AlCu11 (C2/m)

AlCu11 was modelled from RhCu11 (C2/m; itself a constructed crystal) by replacing Rh by Al.

r2SCAN: meta-GGA DFT, gave the structure
HSE06: hybrid DFT, relaxed for itself
PBEsol: plane-wave DFT, relaxed for itself

Computing times, on virtual CPUs of a shared AMD EPYC server
Method | k-points | One run
r2SCAN | 6×6×7 | 2.3 min on 1 CPU
PBEsol | 6×6×7 | 88 s on 1 CPU
r2SCAN+rVV10 | 6×6×7 | 77 s on 1 CPU
HSE06 | 6×6×7 | 1.8 min on 8 CPUs
One run is the wall time to compute the 12-atom cell from scratch, at fixed geometry with those k-points, plus any analysis of its bands, orbitals and charges, which differs between methods.

HSE06 tends to make a metal's bands too wide and its moments too large, so a GGA is often nearer to measurement. The density of states is a broadened average over interpolated bands, and can be 20% or more from the value at the Fermi level itself.

The crystal is monoclinic (C2/m). Its primitive cell in fractional coordinates:
a, b, c = 5.679, 5.679, 4.419 Å; α, β, γ = 96.92°, 96.92°, 84.08°
Cu 0.5 0.5 0.5
Cu 0.6651 0.3349 0
Cu 0.3349 0.6651 0
Cu 0.8315 0.1685 0.5
Cu 0.1685 0.8315 0.5
Cu 0.2514 0.2514 0.7486
Cu 0.7486 0.7486 0.2514
Cu 0.9161 0.5823 0.7497
Cu 0.0839 0.4177 0.2503
Cu 0.4177 0.0839 0.2503
Cu 0.5823 0.9161 0.7497
Al 0 0 0

At 0 K, PBEsol finds no imaginary vibration at the zone centre.

Property | Method and value
Formation energy (eV/atom) | r2SCAN gives −0.064, HSE06 gives −0.064, PBEsol gives −0.065
Volume per atom (Å³) | r2SCAN gives 11.65, HSE06 gives 12.16, PBEsol gives 11.54
Bulk modulus (GPa) | r2SCAN gives 159, PBEsol gives 163
Density of states within 0.4 eV of E_F (states/eV per atom) | r2SCAN gives 0.29, HSE06 gives 0.23, PBEsol gives 0.30
Shear modulus (GPa) | r2SCAN gives 57, PBEsol gives 58
Debye temperature from elasticity (K) | r2SCAN gives 378, PBEsol gives 383

It has no band gap in r2SCAN. It has none in HSE06 either.